Relaxed point defects in BeSiN2 (I-42d)

Each is one defect in a periodic cell, named by the atoms that it adds and removes. Nearby atoms may have rearranged, and its site needn't be the most stable one. Unless it was free, the lattice is the bulk crystal's, which may come from another functional.

One N vacancy (Be24N47Si24, charge +3), loosely relaxed in r2SCAN:
95
Lattice="-6.0761 -6.0761 -4.0577 6.0761 -6.0761 -4.0577 4.0507 -4.0507 8.1153" pbc="T T T"
Be -0.247 -9.91 -5.852
N -3.049 -9.074 -5.069
N 0.987 -9.105 -5.068
Si 4.021 -8.145 -4.067
Si -0.009 -12.139 -4.042
Be 2.005 -10.135 -4.026
Si -0.007 -8.072 -4.031
N 5.035 -7.103 -3.069
N -3.086 -7.05 -3.086
N 3.074 -13.178 -3.031
N 0.992 -11.145 -3.044
N -0.989 -9.113 -3.041
N 3.052 -9.136 -3.041
N 0.998 -7.085 -3.039
N -0.987 -5.066 -3.045
N 3.059 -5.066 -3.045
Be 6.062 -8.131 -2.051
Be 2.026 -12.156 -2.015
Si 0.008 -10.131 -2.023
Si 4.048 -10.128 -2.015
Be -1.959 -8.154 -1.996
Be 2.027 -8.104 -2.024
Si 0.014 -6.071 -2.028
Si 4.041 -6.082 -2.048
Be -1.992 -4.08 -2.026
Be 2.024 -4.054 -2.033
Si -3.82 -6.334 -1.784
N 3.052 -15.173 -0.987
N -1.009 -11.119 -1.018
N 3.042 -11.129 -1.012
N 1.017 -9.138 -1.016
N 5.073 -9.138 -1.023
N -1.009 -7.065 -1.011
N 3.053 -7.066 -1.023
N 7.06 -7.075 -1.022
N -3.02 -5.098 -0.986
N 1.016 -5.083 -1.015
N 5.078 -5.089 -1.042
N -1.016 -3.03 -1.024
Be 4.035 -12.129 0.023
Si -2.01 -10.134 -0.005
Si 2.028 -10.131 -0.011
Si 6.075 -10.125 -0.003
Be 0.019 -8.114 -0.004
Be 4.07 -8.1 -0.018
Si 2.042 -6.069 -0.018
Be 0.012 -4.051 -0.008
Be 4.019 -4.031 0.022
Si 1.993 -2.035 -0.013
Si -1.968 -6.091 0.057
N 3.008 -13.159 1.038
N 1.027 -11.127 1.011
N 5.089 -11.147 1.006
N -1.032 -9.118 1.018
N 3.04 -9.126 0.99
N 7.068 -9.123 1.02
N 1.052 -7.085 1.006
N 5.094 -7.087 1.007
N -1.015 -5.056 1.031
N 3.023 -5.06 1.01
N 1.037 -3.036 1.017
Si 1.997 -12.115 2.039
Si 6.041 -12.148 2.038
Be 8.066 -10.155 2.01
Be -0.012 -10.129 1.999
Be 4.061 -10.123 2.024
Si -2.024 -8.131 2.027
Si 2.09 -8.095 1.966
Si 6.077 -8.099 2.032
Be 4.066 -6.068 2.02
Be 0.05 -6.018 1.974
Si 2.036 -4.05 2.021
N 3.038 -11.152 3.048
N 7.076 -11.187 3.038
N 1.035 -9.09 3.014
N 5.068 -9.095 3.036
N 3.042 -7.116 3.038
N 7.1 -7.117 3.045
N 1.027 -5.046 3.046
N 3.044 -3.055 3.045
N -1.038 -7.112 3.056
Si 0.241 -7.852 3.812
Be 2.092 -6.028 4.022
Be 2.061 -10.105 4.052
Be 6.074 -10.126 4.056
Si 4.064 -8.111 4.05
Si 8.088 -8.1 4.074
Be 6.08 -6.079 4.05
Be 2.05 -2.091 4.121
N 0.969 -7.132 5.115
N 5.048 -7.097 5.063
N 3.062 -5.067 5.069
Si 4.045 -6.111 6.057
N 5.037 -5.079 7.095
Be 3.804 -4.276 7.882

One N vacancy (Be24N47Si24, charge +1), loosely relaxed in r2SCAN:
95
Lattice="-6.0761 -6.0761 -4.0577 6.0761 -6.0761 -4.0577 4.0507 -4.0507 8.1153" pbc="T T T"
Be -0.165 -9.967 -5.917
N 1.017 -13.088 -5.128
N -3.045 -9.08 -5.071
N 1.001 -9.095 -5.073
Si 0.015 -12.141 -4.066
Si 4.035 -8.124 -4.064
Be 2.03 -10.131 -4.047
Si -0.001 -8.084 -4.04
N -3.057 -7.08 -3.064
N 5.037 -7.085 -3.061
N 3.07 -13.171 -3.035
N 0.994 -11.136 -3.044
N -0.988 -9.111 -3.043
N 3.063 -9.12 -3.036
N 0.996 -7.085 -3.039
N -0.981 -5.064 -3.045
N 3.059 -5.063 -3.043
Si -4.011 -6.018 -2.077
Be 2.034 -12.153 -2.025
Si 0.003 -10.126 -2.026
Si 4.057 -10.133 -2.022
Be -2.025 -8.099 -2.021
Be 2.028 -8.102 -2.023
Be 6.086 -8.097 -2.037
Si 0.003 -6.073 -2.024
Si 4.042 -6.073 -2.036
Be -2.006 -4.05 -2.02
Be 2.02 -4.052 -2.025
N 3.043 -15.177 -0.999
N -1.01 -11.116 -1.016
N 3.047 -11.123 -1.006
N 1.017 -9.137 -1.014
N 5.071 -9.131 -1.02
N -1.013 -7.064 -1.016
N 3.048 -7.061 -1.015
N -3.025 -5.067 -1.009
N 1.016 -5.089 -1.01
N 5.071 -5.076 -1.031
N -1.006 -3.017 -1.01
Be 0.002 -12.151 -0.005
Be 4.061 -12.156 0.01
Si 2.032 -10.124 -0.002
Si 6.079 -10.124 -0.006
Be -4.033 -8.093 -0.016
Be 0.002 -8.102 0
Be 4.058 -8.098 -0.001
Si -2.02 -6.081 0.005
Si 2.026 -6.078 0.003
Be 0.006 -4.06 0.008
Be 4.03 -4.035 0.02
Si 2.02 -2.025 0.006
N 3.012 -13.169 1.033
N 1.035 -11.136 1.011
N 5.093 -11.139 1.011
N -1.036 -9.12 1.016
N 3.019 -9.114 1.014
N 7.071 -9.104 1.002
N 1.037 -7.093 1.019
N 5.103 -7.08 1.001
N -1.033 -5.076 1.027
N 3.016 -5.063 1.014
N 1.038 -3.037 1.016
Si 6.073 -12.153 2.022
Si 2.01 -12.13 2.036
Be 0.001 -10.124 2.02
Be 4.058 -10.121 2.023
Be 8.083 -10.14 2.005
Si -2.014 -8.112 2.035
Si 2.03 -8.103 2.029
Si 6.083 -8.095 2.022
Be 0.014 -6.091 2.045
Be 4.056 -6.075 2.025
Si 2.025 -4.053 2.03
N 3.046 -11.163 3.041
N 7.084 -11.173 3.041
N 1.024 -9.114 3.042
N 5.072 -9.087 3.035
N 3.041 -7.116 3.043
N 7.1 -7.115 3.045
N 1.016 -5.045 3.046
N 3.039 -3.061 3.039
N -1.013 -7.168 3.101
Be 2.044 -10.131 4.05
Be 2.027 -6.083 4.047
Be 6.072 -10.125 4.053
Si 0.037 -8.162 4.106
Si 4.057 -8.106 4.052
Si 8.094 -8.104 4.065
Si 4.051 -4.052 4.054
N 0.994 -7.102 5.092
N 5.046 -7.092 5.067
N 3.061 -5.068 5.071
Si 4.047 -6.096 6.068
N 5.048 -5.084 7.101
Be 3.883 -4.211 7.945

One N vacancy (Be24N47Si24, charge -1), loosely relaxed in r2SCAN:
95
Lattice="-6.0761 -6.0761 -4.0577 6.0761 -6.0761 -4.0577 4.0507 -4.0507 8.1153" pbc="T T T"
Be 0.065 -10.205 -5.91
N -3.034 -9.075 -5.055
N 1.018 -9.076 -5.031
Si 0.013 -12.162 -4.052
Si 4.079 -8.085 -4.063
Be 2.03 -6.089 -4.065
Be 2.047 -10.123 -4.046
Si -4.054 -8.062 -4.041
Si -0.002 -8.09 -4.04
N 5.093 -7.04 -3.066
N 3.07 -13.17 -3.048
N 0.988 -11.135 -3.03
N -1.001 -9.095 -3.026
N 3.091 -9.089 -3.03
N 0.995 -7.083 -3.032
N -3.149 -6.993 -3.014
N -0.985 -5.066 -3.044
N 3.069 -5.066 -3.045
Be 2.038 -12.158 -2.031
Si -0.003 -10.12 -2.024
Si 4.071 -10.126 -2.033
Be -2.069 -8.051 -2.013
Be 2.041 -8.097 -2.024
Be 6.1 -8.094 -2.014
Si 0.001 -6.069 -2.025
Si 4.07 -6.07 -2.034
Be -2.061 -4.07 -2.035
Be 2.031 -4.045 -2.025
Si -4.204 -5.916 -1.921
N -1.009 -11.12 -1.012
N 3.051 -11.119 -1.026
N 1.023 -9.14 -1.015
N 5.075 -9.142 -1.013
N -1.005 -7.062 -1.012
N 3.054 -7.061 -1.021
N -2.989 -5.06 -0.956
N 1.023 -5.082 -1.017
N 5.028 -5.094 -0.968
N -1.009 -3.012 -1.026
N 7.083 -7.139 -0.945
Si 2.043 -14.189 0.001
Be 0.014 -12.162 -0.008
Be 4.077 -12.166 -0.021
Si 2.043 -10.135 -0.01
Si 6.079 -10.137 0.004
Be 0.007 -8.105 -0.007
Be 4.068 -8.104 -0.005
Si -2.012 -6.074 0.01
Si 2.038 -6.073 -0.005
Be 0.009 -4.043 -0.006
Be 4.037 -4.04 0.022
N 3.067 -13.221 1.035
N 1.07 -11.17 0.996
N 5.09 -11.153 1.014
N -1.034 -9.124 1.001
N 3.037 -9.119 0.992
N 7.061 -9.134 1.026
N 1.054 -7.089 0.998
N 5.09 -7.092 1.032
N -1.013 -5.05 1.009
N 3.012 -5.063 1.024
N 1.043 -3.031 1.013
Si 2.053 -12.175 2.031
Si 6.071 -12.201 2.01
Be 0.024 -10.135 2.015
Be 4.059 -10.137 2.026
Be 8.087 -10.147 2.015
Si -2.007 -8.098 2.029
Si 2.044 -8.107 2.01
Si 6.084 -8.11 2.033
Be 0.012 -6.063 2.019
Be 4.055 -6.081 2.035
Si 2.023 -4.047 2.031
N 3.042 -11.169 3.049
N 7.09 -11.189 3.026
N 1.069 -9.12 2.977
N 5.068 -9.101 3.043
N 9.082 -9.092 3
N 3.043 -7.12 3.039
N 7.102 -7.121 3.047
N -1.008 -7.041 2.972
N 1.018 -5.042 3.045
N 3.037 -3.064 3.044
Be -1.948 -10.048 3.878
Si -0.151 -8.269 3.944
Be 1.983 -6.131 4.043
Be 1.992 -10.112 4.061
Si 4.05 -8.114 4.052
Si 4.046 -4.059 4.054
Be 2.03 -2.037 4.069
N 0.902 -7.192 5.041
N 5.046 -7.1 5.058
N 3.051 -5.087 5.056
Si 4.05 -6.093 6.067
N 5.075 -5.109 7.056

One N vacancy (Be24N47Si24, charge -3), loosely relaxed in r2SCAN:
95
Lattice="-6.0761 -6.0761 -4.0577 6.0761 -6.0761 -4.0577 4.0507 -4.0507 8.1153" pbc="T T T"
Be 0.064 -9.962 -6.159
N 1.054 -13.085 -5.137
N -0.989 -11.14 -5.102
N -3.035 -9.104 -5.079
N 1.027 -9.054 -4.994
Si 0.041 -12.127 -4.112
Be -2.007 -10.12 -4.076
Be 2.057 -10.122 -4.053
Si 4.063 -8.078 -4.08
Si -4.029 -8.107 -4.044
Si -0.002 -8.088 -4.043
N 5.062 -7.059 -3.065
N 3.053 -5.066 -3.051
N 3.069 -13.184 -3.041
N 1 -11.139 -3.046
N -0.976 -9.125 -3.035
N 3.088 -9.087 -3.036
N -2.989 -7.174 -3.028
N 0.986 -7.073 -3.025
N -0.976 -5.075 -3.037
Be 6.115 -8.058 -2.05
Si -3.937 -5.953 -2.123
Be 2.043 -12.158 -2.04
Si 0.012 -10.133 -2.03
Si 4.066 -10.121 -2.03
Be -2.019 -8.124 -2.02
Be 2.037 -8.094 -2.033
Si -0.004 -6.071 -2.012
Si 4.079 -6.055 -2.05
Be 2.029 -4.056 -2.031
Be -2.049 -4.047 -2.036
N -1.01 -11.119 -1.017
N 3.03 -11.095 -1.032
N 1.016 -9.134 -1.017
N 5.075 -9.128 -1.02
N -0.995 -7.071 -0.991
N 3.056 -7.049 -1.024
N 1.021 -5.091 -0.999
N -0.992 -3.016 -0.997
N -2.964 -5.076 -0.932
Be 4.085 -12.195 -0.02
Si 2.03 -10.124 0.001
Si 6.072 -10.144 -0.008
Be -4.031 -8.073 -0.028
Be 0.001 -8.108 0.019
Be 4.057 -8.096 -0.007
Si -2 -6.086 0.047
Si 2.034 -6.09 0.014
Be 0.008 -4.047 0.018
N 2.943 -13.127 0.982
N 1.026 -11.131 1
N 5.088 -11.146 1.01
N -1.035 -9.12 1.021
N 3.017 -9.11 1.005
N 7.052 -9.107 0.978
N 1.048 -7.102 1.024
N 5.11 -7.07 0.98
N -1.003 -5.055 1.037
N 3.023 -5.066 1.017
N 1.05 -3.045 1.024
Si 6.067 -12.244 1.978
Si 2.005 -12.139 2.021
Be 4.054 -10.141 2.009
Be 8.069 -10.138 2.011
Si 6.078 -8.098 2.001
Be 4.051 -6.086 2.024
Si 2.032 -4.06 2.043
Be 0.005 -10.093 2.088
Si -1.987 -8.107 2.093
Si 1.976 -8.148 2.086
Be -0.016 -6.114 2.086
N 3.047 -11.176 3.032
N 7.072 -11.175 3.025
N 5.065 -9.092 3.019
N 9.015 -9.094 2.977
N -1.036 -7.058 3.021
N 3.041 -7.124 3.032
N 7.071 -7.103 3.022
N 1.014 -9.149 3.058
N 1.028 -5.049 3.054
N 3.049 -3.076 3.053
Be -1.98 -10.049 3.881
Be 1.989 -10.116 4.047
Be 6.081 -10.141 4.034
Si 4.039 -8.121 4.043
Si 8.081 -8.097 4.037
Be 1.987 -6.15 4.081
Be 6.077 -6.077 4.05
Si 4.058 -4.057 4.077
Si -0.433 -8.433 4.409
N 1.028 -7.129 5.097
N 5.039 -7.112 5.051
N 3.073 -5.079 5.075
Si 4.056 -6.103 6.083
N 5.088 -5.154 7.071

One N vacancy (Be24N47Si24, charge -2, atomic moments summing to 0.4 μB), loosely relaxed in r2SCAN:
95
Lattice="-6.0761 -6.0761 -4.0577 6.0761 -6.0761 -4.0577 4.0507 -4.0507 8.1153" pbc="T T T"
Be 0.009 -10.011 -6.145
N 1.06 -13.066 -5.154
N -0.985 -11.136 -5.112
N -3.036 -9.102 -5.084
N 1.016 -9.072 -5.037
Si 0.044 -12.128 -4.112
Be -2.012 -10.122 -4.072
Be 2.058 -10.125 -4.051
Si 0.001 -8.096 -4.052
Si 4.061 -8.084 -4.074
Be -2.059 -6.075 -4.057
Si -4.033 -8.112 -4.046
N 5.062 -7.054 -3.075
N 3.06 -5.062 -3.054
N 3.069 -13.177 -3.038
N 1.001 -11.135 -3.048
N -0.971 -9.13 -3.041
N 3.084 -9.09 -3.036
N -2.983 -7.193 -3.039
N 0.986 -7.079 -3.035
N -0.978 -5.075 -3.038
Be 6.115 -8.058 -2.053
Si 4.073 -6.057 -2.05
Si -3.884 -5.959 -2.13
Be 2.04 -12.153 -2.039
Si 0.011 -10.135 -2.029
Si 4.067 -10.119 -2.028
Be -2.013 -8.135 -2.019
Be 2.036 -8.094 -2.032
Si -0.001 -6.075 -2.016
Be -2.053 -4.055 -2.031
Be 2.028 -4.055 -2.034
N -1.012 -11.121 -1.018
N 3.036 -11.096 -1.024
N 1.017 -9.136 -1.018
N 5.076 -9.123 -1.018
N -0.996 -7.073 -0.997
N 3.055 -7.048 -1.022
N 1.019 -5.089 -1.006
N -0.999 -3.015 -1.002
N -2.959 -5.072 -0.918
Be 4.077 -12.182 -0.023
Si 2.029 -10.121 0.004
Si 6.074 -10.135 -0.005
Be -4.029 -8.07 -0.035
Be -0.001 -8.11 0.016
Be 4.055 -8.093 -0.001
Si -1.993 -6.086 0.048
Si 2.027 -6.087 0.01
Be 0.006 -4.051 0.018
N 2.964 -13.136 0.993
N 1.028 -11.134 1.003
N 5.084 -11.138 1.012
N -1.042 -9.128 1.018
N 3.003 -9.106 1.023
N 7.057 -9.101 0.985
N 1.042 -7.099 1.021
N 5.11 -7.067 0.98
N -1.002 -5.06 1.046
N 3.02 -5.066 1.012
N 1.046 -3.046 1.021
Si 6.072 -12.198 1.998
Si 2.01 -12.141 2.022
Be 4.049 -10.131 2.016
Be 8.082 -10.132 2.007
Si 6.078 -8.091 2.004
Be 4.048 -6.083 2.022
Si 2.026 -4.062 2.039
Be 0 -10.111 2.061
Si -1.995 -8.099 2.067
Si 1.963 -8.135 2.085
Be -0.01 -6.118 2.084
N 3.046 -11.174 3.033
N 7.078 -11.167 3.032
N 5.065 -9.084 3.025
N 9.052 -9.097 2.994
N -1.025 -7.099 3.04
N 3.03 -7.127 3.04
N 7.08 -7.105 3.028
N 3.044 -3.079 3.049
N 0.982 -9.142 3.065
N 1.021 -5.047 3.055
Be -2.027 -10.078 3.93
Be 6.078 -10.131 4.041
Si 8.093 -8.098 4.038
Si 4.04 -8.114 4.05
Be 1.976 -6.139 4.076
Be 6.074 -6.078 4.052
Si 4.049 -4.063 4.072
Si -0.275 -8.412 4.358
N 0.978 -7.129 5.098
N 5.038 -7.105 5.059
N 3.063 -5.084 5.074
Si 4.054 -6.097 6.086
N 5.075 -5.13 7.088

One N vacancy (Be24N47Si24, atomic moments summing to 0.4 μB), loosely relaxed in r2SCAN:
95
Lattice="-6.0761 -6.0761 -4.0577 6.0761 -6.0761 -4.0577 4.0507 -4.0507 8.1153" pbc="T T T"
Be -0.138 -10.018 -5.998
N 1.05 -13.044 -5.168
N -3.053 -9.087 -5.078
N 0.998 -9.105 -5.082
Si 0.031 -12.131 -4.094
Si -0.004 -8.098 -4.053
Si 4.034 -8.115 -4.064
Be -2.023 -6.083 -4.063
Be 2.037 -10.132 -4.046
N -3.029 -7.128 -3.066
N 5.024 -7.083 -3.06
N 3.079 -13.175 -3.023
N 0.997 -11.137 -3.044
N -0.984 -9.12 -3.044
N 3.063 -9.115 -3.033
N 0.988 -7.091 -3.044
N -0.979 -5.065 -3.045
N 3.049 -5.062 -3.047
Si -3.939 -5.941 -2.151
Be 2.039 -12.155 -2.026
Si 0.005 -10.131 -2.029
Si 4.062 -10.129 -2.023
Be -2.024 -8.108 -2.023
Be 2.027 -8.102 -2.024
Be 6.1 -8.07 -2.044
Si -0.003 -6.077 -2.026
Si 4.043 -6.066 -2.039
Be 2.015 -4.051 -2.028
Be -2.021 -4.049 -2.02
N -1.015 -11.116 -1.018
N 3.052 -11.121 -1.006
N 1.016 -9.141 -1.014
N 5.076 -9.122 -1.023
N -1.01 -7.068 -1.009
N 3.042 -7.057 -1.017
N -3 -5.058 -0.964
N 1.01 -5.091 -1.01
N 5.055 -5.068 -1.027
N -1.005 -3.014 -1.004
Be 4.073 -12.178 0.009
Si 2.032 -10.127 0.001
Si 6.077 -10.122 -0.007
Be -4.029 -8.07 -0.032
Be 0.001 -8.107 0.007
Be 4.059 -8.093 -0.005
Si -2.014 -6.082 0.022
Si 2.021 -6.079 0.005
Be 0.002 -4.058 0.014
Be 4.032 -4.038 0.01
Si 2.023 -2.026 0.009
N 2.988 -13.157 1.023
N 1.028 -11.135 1.008
N 5.088 -11.134 1.01
N -1.039 -9.122 1.018
N 3.017 -9.109 1.011
N 7.067 -9.094 0.99
N 1.037 -7.094 1.021
N 5.11 -7.071 0.984
N -1.02 -5.08 1.043
N 3.011 -5.062 1.015
N 1.034 -3.039 1.017
Si 6.07 -12.157 2.017
Si 2.004 -12.134 2.033
Be -0.001 -10.123 2.027
Be 4.053 -10.123 2.019
Be 8.079 -10.134 2.006
Si 2.012 -8.113 2.039
Si 6.08 -8.089 2.013
Be 4.054 -6.076 2.018
Si 2.022 -4.051 2.032
Si -2.004 -8.114 2.059
Be 0.013 -6.113 2.071
N 3.046 -11.168 3.035
N 7.074 -11.167 3.041
N 1.015 -9.127 3.032
N 5.068 -9.081 3.03
N 9.088 -9.104 3.038
N 3.036 -7.117 3.038
N 7.092 -7.112 3.041
N 1.016 -5.043 3.049
N 3.039 -3.063 3.043
N -0.989 -7.194 3.124
Be 9.986 -10.215 3.946
Be 6.067 -10.125 4.05
Si 4.049 -8.103 4.052
Si 8.091 -8.104 4.061
Be 2.011 -6.09 4.058
Be 6.074 -6.075 4.053
Si 4.049 -4.053 4.06
Si 0.021 -8.27 4.217
N 0.995 -7.085 5.097
N 5.037 -7.087 5.069
N 3.057 -5.067 5.071
Si 4.044 -6.084 6.081
N 5.045 -5.078 7.114

One N vacancy (Be24N47Si24, charge +2, atomic moments summing to 0.4 μB), loosely relaxed in r2SCAN:
95
Lattice="-6.0761 -6.0761 -4.0577 6.0761 -6.0761 -4.0577 4.0507 -4.0507 8.1153" pbc="T T T"
Be -0.206 -9.938 -5.884
N 1.004 -13.121 -5.101
N -3.045 -9.078 -5.07
N 0.997 -9.102 -5.07
Si 0.003 -12.141 -4.052
Si 4.031 -8.135 -4.066
Be 2.02 -10.132 -4.035
Si -0.003 -8.079 -4.036
N -3.063 -7.072 -3.075
N 5.038 -7.094 -3.065
N 3.072 -13.176 -3.034
N 0.995 -11.14 -3.045
N -0.988 -9.112 -3.041
N 3.06 -9.128 -3.039
N 0.999 -7.087 -3.04
N -0.983 -5.066 -3.046
N 3.06 -5.065 -3.045
Be 2.032 -12.156 -2.019
Si 0.007 -10.129 -2.024
Si 4.055 -10.133 -2.02
Be -1.991 -8.125 -2.004
Be 2.03 -8.104 -2.023
Be 6.075 -8.117 -2.044
Si 0.011 -6.073 -2.027
Si 4.042 -6.078 -2.042
Be -1.995 -4.063 -2.023
Be 2.024 -4.054 -2.03
Si -3.928 -6.161 -1.94
N 3.047 -15.177 -0.995
N -1.007 -11.119 -1.017
N 3.047 -11.126 -1.009
N 1.018 -9.138 -1.016
N 5.074 -9.136 -1.022
N -1.008 -7.066 -1.016
N 3.052 -7.064 -1.019
N -3.017 -5.079 -0.996
N 1.018 -5.087 -1.012
N 5.075 -5.084 -1.036
N -1.009 -3.026 -1.017
Be 0.005 -12.154 -0.007
Be 4.049 -12.143 0.016
Si -2.016 -10.134 -0.005
Si 2.032 -10.127 -0.007
Si 6.081 -10.127 -0.006
Be 0.014 -8.108 -0.003
Be 4.065 -8.1 -0.009
Si -1.995 -6.092 0.028
Si 2.036 -6.075 -0.007
Be 0.011 -4.058 0
Be 4.026 -4.034 0.021
Si 2.007 -2.033 -0.005
N 3.012 -13.165 1.034
N 1.033 -11.133 1.01
N 5.093 -11.144 1.008
N -1.033 -9.12 1.016
N 3.029 -9.12 1.003
N 7.072 -9.114 1.008
N 1.045 -7.089 1.012
N 5.1 -7.086 1.004
N -1.024 -5.07 1.029
N 3.022 -5.062 1.011
N 1.04 -3.037 1.017
Si 2.006 -12.124 2.036
Si 6.059 -12.15 2.031
Be -0.004 -10.13 2.007
Be 4.06 -10.122 2.023
Be 8.076 -10.149 2.006
Si -2.021 -8.122 2.028
Si 2.059 -8.095 1.999
Si 6.083 -8.099 2.027
Be 0.036 -6.058 2.011
Be 4.063 -6.074 2.023
Si 2.033 -4.052 2.026
N 3.043 -11.159 3.044
N 7.082 -11.18 3.039
N 1.034 -9.107 3.025
N 5.072 -9.092 3.035
N 3.044 -7.117 3.04
N 7.102 -7.117 3.044
N 1.024 -5.046 3.044
N 3.046 -3.06 3.042
N -1.023 -7.141 3.074
Be 2.056 -10.121 4.049
Si 0.125 -8.025 3.968
Be 2.059 -6.059 4.029
Be 6.074 -10.126 4.054
Si 4.062 -8.109 4.051
Si 8.091 -8.103 4.068
Be 2.052 -2.054 4.078
N 0.989 -7.112 5.102
N 5.049 -7.095 5.065
N 3.062 -5.071 5.068
Si 4.047 -6.105 6.062
N 5.045 -5.082 7.096
Be 3.844 -4.246 7.911
